Relaxed structures from a DFT study of ZrCl4 adsorbed on Si(100)-(2×1), with one Cl on each dimer atom

They can include metastable forms and reference structures, such as a clean host or a free molecule. Learned potentials proposed many of the starting structures, and made any amorphous part.

A slab (Cl12H16Si56Zr), relaxed in r2SCAN+rVV10 with the first 32 atoms held:
85
Lattice="10.8715 0 0 0 10.8715 0 0 0 32" pbc="T T F"
H 0.805 0.805 5.004
H 6.24 0.804 5
H 1.913 1.913 5.004
H 7.35 1.914 5
H 3.523 3.523 5.004
H 8.958 3.522 5
H 4.63 4.63 5.004
H 10.068 4.632 5
H 0.804 6.24 5
H 6.241 6.241 5.004
H 7.348 7.348 5.004
H 1.914 7.35 5
H 3.522 8.958 5
H 8.959 8.959 5.004
H 4.632 10.068 5
H 10.066 10.066 5.004
Si 0 0 5.927
Si 5.436 0 5.927
Si 2.718 2.718 5.927
Si 8.154 2.718 5.927
Si 0 5.436 5.927
Si 5.436 5.436 5.927
Si 2.718 8.154 5.927
Si 8.154 8.154 5.927
Si 4.077 1.359 7.286
Si 9.513 1.359 7.286
Si 1.359 4.077 7.286
Si 6.795 4.077 7.286
Si 4.077 6.795 7.286
Si 9.513 6.795 7.286
Si 1.359 9.513 7.286
Si 6.795 9.513 7.286
Si 8.132 0.022 8.642
Si 5.458 2.696 8.644
Si 10.85 2.74 8.642
Si 8.176 5.414 8.643
Si 2.697 5.457 8.643
Si 0.022 8.132 8.643
Si 5.414 8.176 8.642
Si 2.74 10.85 8.643
Si 1.36 1.362 9.922
Si 4.077 4.077 9.924
Si 6.793 6.794 9.922
Si 9.512 9.513 9.921
Si 6.795 1.359 10.078
Si 9.513 4.076 10.078
Si 1.36 6.794 10.077
Si 4.078 9.513 10.078
Si -0.001 0.003 11.241
Si 2.718 2.719 11.247
Si 5.435 5.436 11.247
Si 8.151 8.155 11.241
Si 5.437 0 11.476
Si 8.154 2.717 11.476
Si 0.002 5.434 11.473
Si 2.72 8.152 11.473
Si 9.58 1.293 12.728
Si 4.012 1.425 12.726
Si 1.425 4.011 12.73
Si 6.729 4.142 12.726
Si 4.143 6.729 12.73
Si 9.444 6.858 12.716
Si 6.861 9.445 12.728
Si 1.296 9.582 12.716
Si 2.216 0.502 13.939
Si 0.505 2.213 13.943
Si 4.933 3.221 13.941
Si 3.221 4.933 13.945
Si 7.652 5.938 13.939
Si 5.941 7.649 13.943
Si 10.369 8.657 13.917
Si 8.658 10.368 13.941
Cl 0.051 8.103 15.832
Cl 0.011 2.708 15.878
Cl 5.432 2.722 15.875
Cl 2.727 5.427 15.881
Cl 8.161 5.438 15.869
Cl 5.447 8.143 15.879
Cl 2.714 10.865 15.869
Cl 8.163 10.862 15.876
Cl 8.207 8.103 18.516
Cl 0.042 10.824 18.519
Cl 1.027 7.138 19.015
Zr 10.265 8.762 19.375
Cl 10.018 9.005 21.669

A slab (Cl12H16Si56Zr), relaxed in r2SCAN+rVV10 with the first 32 atoms held:
85
Lattice="10.8715 0 0 0 10.8715 0 0 0 32" pbc="T T F"
H 0.805 0.805 5.004
H 6.24 0.804 5
H 1.913 1.913 5.004
H 7.35 1.914 5
H 3.523 3.523 5.004
H 8.958 3.522 5
H 4.63 4.63 5.004
H 10.068 4.632 5
H 0.804 6.24 5
H 6.241 6.241 5.004
H 7.348 7.348 5.004
H 1.914 7.35 5
H 3.522 8.958 5
H 8.959 8.959 5.004
H 4.632 10.068 5
H 10.066 10.066 5.004
Si 0 0 5.927
Si 5.436 0 5.927
Si 2.718 2.718 5.927
Si 8.154 2.718 5.927
Si 0 5.436 5.927
Si 5.436 5.436 5.927
Si 2.718 8.154 5.927
Si 8.154 8.154 5.927
Si 4.077 1.359 7.286
Si 9.513 1.359 7.286
Si 1.359 4.077 7.286
Si 6.795 4.077 7.286
Si 4.077 6.795 7.286
Si 9.513 6.795 7.286
Si 1.359 9.513 7.286
Si 6.795 9.513 7.286
Si 8.132 0.022 8.644
Si 5.458 2.696 8.642
Si 10.85 2.74 8.643
Si 8.176 5.414 8.642
Si 2.696 5.458 8.643
Si 0.021 8.133 8.643
Si 5.414 8.176 8.643
Si 2.74 10.85 8.642
Si 1.358 1.357 9.921
Si 4.078 4.077 9.921
Si 6.797 6.796 9.921
Si 9.513 9.513 9.923
Si 6.794 1.36 10.078
Si 9.511 4.077 10.077
Si 1.358 6.796 10.077
Si 4.077 9.514 10.078
Si 0 0 11.246
Si 2.719 2.715 11.241
Si 5.439 5.435 11.241
Si 8.155 8.154 11.246
Si 5.435 0.002 11.476
Si 8.152 2.719 11.476
Si 10.869 5.438 11.473
Si 2.716 8.157 11.473
Si 9.577 1.294 12.725
Si 4.009 1.425 12.727
Si 1.422 4.008 12.715
Si 6.729 4.145 12.727
Si 4.146 6.733 12.715
Si 9.447 6.862 12.729
Si 6.86 9.448 12.725
Si 1.292 9.579 12.73
Si 2.212 0.506 13.943
Si 0.502 2.217 13.938
Si 4.931 3.223 13.94
Si 3.221 4.934 13.916
Si 7.649 5.942 13.943
Si 5.937 7.652 13.938
Si 10.368 8.658 13.945
Si 8.656 10.369 13.941
Cl 2.666 5.488 15.83
Cl 2.707 0.012 15.878
Cl 0.002 2.726 15.868
Cl 5.425 2.73 15.876
Cl 8.142 5.447 15.878
Cl 5.428 8.153 15.868
Cl 10.862 8.164 15.881
Cl 8.156 10.87 15.873
Cl 2.663 2.781 18.518
Cl 5.383 5.487 18.516
Cl 1.696 6.474 19.005
Zr 3.319 4.842 19.372
Cl 3.561 4.603 21.667

A slab (Cl12H16Si56Zr), relaxed in r2SCAN+rVV10 with the first 32 atoms held:
85
Lattice="10.8715 0 0 0 10.8715 0 0 0 32" pbc="T T F"
H 0.805 0.805 5.004
H 6.24 0.804 5
H 1.913 1.913 5.004
H 7.35 1.914 5
H 3.523 3.523 5.004
H 8.958 3.522 5
H 4.63 4.63 5.004
H 10.068 4.632 5
H 0.804 6.24 5
H 6.241 6.241 5.004
H 7.348 7.348 5.004
H 1.914 7.35 5
H 3.522 8.958 5
H 8.959 8.959 5.004
H 4.632 10.068 5
H 10.066 10.066 5.004
Si 0 0 5.927
Si 5.436 0 5.927
Si 2.718 2.718 5.927
Si 8.154 2.718 5.927
Si 0 5.436 5.927
Si 5.436 5.436 5.927
Si 2.718 8.154 5.927
Si 8.154 8.154 5.927
Si 4.077 1.359 7.286
Si 9.513 1.359 7.286
Si 1.359 4.077 7.286
Si 6.795 4.077 7.286
Si 4.077 6.795 7.286
Si 9.513 6.795 7.286
Si 1.359 9.513 7.286
Si 6.795 9.513 7.286
Si 8.132 0.022 8.644
Si 5.458 2.696 8.643
Si 10.849 2.74 8.643
Si 8.175 5.415 8.642
Si 2.696 5.458 8.643
Si 0.021 8.133 8.643
Si 5.414 8.176 8.643
Si 2.74 10.85 8.642
Si 1.358 1.357 9.921
Si 4.077 4.076 9.921
Si 6.796 6.795 9.922
Si 9.513 9.514 9.924
Si 6.795 1.36 10.079
Si 9.511 4.077 10.077
Si 1.358 6.796 10.076
Si 4.077 9.515 10.077
Si 0 0.001 11.247
Si 2.719 2.715 11.241
Si 5.438 5.435 11.243
Si 8.154 8.154 11.246
Si 5.436 0.002 11.475
Si 8.153 2.719 11.477
Si 10.869 5.438 11.472
Si 2.716 8.157 11.472
Si 9.579 1.296 12.729
Si 4.01 1.425 12.727
Si 1.422 4.008 12.715
Si 6.728 4.144 12.73
Si 4.146 6.735 12.717
Si 9.447 6.862 12.729
Si 6.861 9.449 12.726
Si 1.292 9.579 12.728
Si 2.215 0.504 13.943
Si 0.506 2.217 13.943
Si 4.928 3.224 13.942
Si 3.219 4.936 13.915
Si 7.65 5.941 13.944
Si 5.939 7.652 13.938
Si 10.367 8.659 13.944
Si 8.656 10.37 13.941
Cl 2.657 5.455 15.834
Cl 2.71 0.003 15.877
Cl 0.019 2.722 15.878
Cl 5.406 2.737 15.883
Cl 8.145 5.446 15.879
Cl 5.426 8.15 15.868
Cl 10.863 8.168 15.879
Cl 8.154 10.87 15.874
Cl 2.703 8.082 18.435
Cl 5.408 5.38 18.557
Cl 1.728 4.449 19.142
Zr 3.366 6.079 19.419
Cl 3.634 6.456 21.694

A slab (Cl12H16Si56Zr), relaxed in r2SCAN+rVV10 with the first 32 atoms held:
85
Lattice="10.8715 0 0 0 10.8715 0 0 0 32" pbc="T T F"
H 0.805 0.805 5.004
H 6.24 0.804 5
H 1.913 1.913 5.004
H 7.35 1.914 5
H 3.523 3.523 5.004
H 8.958 3.522 5
H 4.63 4.63 5.004
H 10.068 4.632 5
H 0.804 6.24 5
H 6.241 6.241 5.004
H 7.348 7.348 5.004
H 1.914 7.35 5
H 3.522 8.958 5
H 8.959 8.959 5.004
H 4.632 10.068 5
H 10.066 10.066 5.004
Si 0 0 5.927
Si 5.436 0 5.927
Si 2.718 2.718 5.927
Si 8.154 2.718 5.927
Si 0 5.436 5.927
Si 5.436 5.436 5.927
Si 2.718 8.154 5.927
Si 8.154 8.154 5.927
Si 4.077 1.359 7.286
Si 9.513 1.359 7.286
Si 1.359 4.077 7.286
Si 6.795 4.077 7.286
Si 4.077 6.795 7.286
Si 9.513 6.795 7.286
Si 1.359 9.513 7.286
Si 6.795 9.513 7.286
Si 8.137 0.017 8.642
Si 5.451 2.702 8.641
Si 10.85 2.748 8.645
Si 8.184 5.414 8.643
Si 2.689 5.458 8.645
Si 0.022 8.124 8.643
Si 5.42 8.171 8.642
Si 2.734 10.857 8.641
Si 1.359 1.374 9.927
Si 4.063 4.077 9.927
Si 6.811 6.795 9.924
Si 9.512 9.497 9.924
Si 6.804 1.372 10.06
Si 9.534 4.099 10.089
Si 1.337 6.774 10.089
Si 4.064 9.503 10.059
Si 5.441 5.434 11.227
Si 0.003 10.866 11.226
Si 2.694 2.742 11.273
Si 8.176 8.131 11.269
Si 5.434 0.002 11.419
Si 8.167 2.74 11.455
Si 2.696 8.14 11.455
Si 10.864 5.444 11.551
Si 9.577 1.299 12.69
Si 4.025 1.41 12.676
Si 6.746 4.156 12.71
Si 4.137 6.73 12.691
Si 6.844 9.462 12.668
Si 1.28 9.561 12.709
Si 1.419 4.016 12.835
Si 9.437 6.87 12.838
Si 2.27 0.449 13.901
Si 0.537 2.115 13.923
Si 4.986 3.164 13.9
Si 3.321 4.897 13.922
Si 5.896 7.705 13.897
Si 8.601 10.411 13.896
Si 7.562 5.973 13.976
Si 10.334 8.745 13.976
Cl 0.054 5.385 15.31
Cl 8.025 0.05 15.803
Cl 5.456 2.625 15.824
Cl 5.386 8.282 15.803
Cl 2.811 10.852 15.825
Cl 10.859 2.206 15.949
Cl 3.232 5.446 15.949
Cl 7.701 5.501 15.971
Cl 10.806 8.608 15.971
Zr 0.813 4.627 17.485
Cl 2.383 3.052 18.229
Cl 9.723 4.066 18.601
Cl 1.378 6.586 18.601

A slab (Cl12H16Si56Zr), relaxed in r2SCAN+rVV10 with the first 32 atoms held:
85
Lattice="10.8715 0 0 0 10.8715 0 0 0 32" pbc="T T F"
H 0.805 0.805 5.004
H 6.24 0.804 5
H 1.913 1.913 5.004
H 7.35 1.914 5
H 3.523 3.523 5.004
H 8.958 3.522 5
H 4.63 4.63 5.004
H 10.068 4.632 5
H 0.804 6.24 5
H 6.241 6.241 5.004
H 7.348 7.348 5.004
H 1.914 7.35 5
H 3.522 8.958 5
H 8.959 8.959 5.004
H 4.632 10.068 5
H 10.066 10.066 5.004
Si 0 0 5.927
Si 5.436 0 5.927
Si 2.718 2.718 5.927
Si 8.154 2.718 5.927
Si 0 5.436 5.927
Si 5.436 5.436 5.927
Si 2.718 8.154 5.927
Si 8.154 8.154 5.927
Si 4.077 1.359 7.286
Si 9.513 1.359 7.286
Si 1.359 4.077 7.286
Si 6.795 4.077 7.286
Si 4.077 6.795 7.286
Si 9.513 6.795 7.286
Si 1.359 9.513 7.286
Si 6.795 9.513 7.286
Si 8.132 0.022 8.644
Si 5.458 2.696 8.642
Si 10.85 2.74 8.643
Si 8.176 5.414 8.642
Si 2.696 5.458 8.643
Si 0.021 8.133 8.643
Si 5.414 8.176 8.643
Si 2.74 10.85 8.642
Si 1.358 1.357 9.921
Si 4.078 4.076 9.921
Si 6.797 6.796 9.921
Si 9.513 9.512 9.924
Si 6.795 1.36 10.078
Si 9.511 4.077 10.077
Si 1.358 6.796 10.076
Si 4.077 9.514 10.077
Si 0 -0.001 11.246
Si 2.719 2.715 11.241
Si 5.439 5.435 11.241
Si 8.155 8.153 11.246
Si 5.436 0.001 11.475
Si 8.153 2.718 11.476
Si 10.869 5.438 11.473
Si 2.716 8.156 11.473
Si 9.578 1.293 12.725
Si 4.01 1.425 12.727
Si 1.422 4.008 12.715
Si 6.729 4.144 12.727
Si 4.146 6.732 12.715
Si 9.447 6.861 12.729
Si 6.861 9.448 12.726
Si 1.293 9.578 12.729
Si 2.213 0.504 13.942
Si 0.502 2.217 13.938
Si 4.932 3.222 13.94
Si 3.221 4.933 13.916
Si 7.649 5.941 13.943
Si 5.937 7.652 13.938
Si 10.368 8.657 13.945
Si 8.657 10.369 13.94
Cl 2.666 5.486 15.83
Cl 2.708 0.009 15.877
Cl 0.002 2.726 15.868
Cl 5.425 2.73 15.876
Cl 8.141 5.447 15.879
Cl 5.428 8.151 15.868
Cl 10.863 8.162 15.88
Cl 8.157 10.868 15.873
Cl 2.672 2.747 18.507
Cl 5.35 5.493 18.527
Cl 1.642 6.421 19.001
Zr 3.291 4.815 19.37
Cl 3.524 4.569 21.665
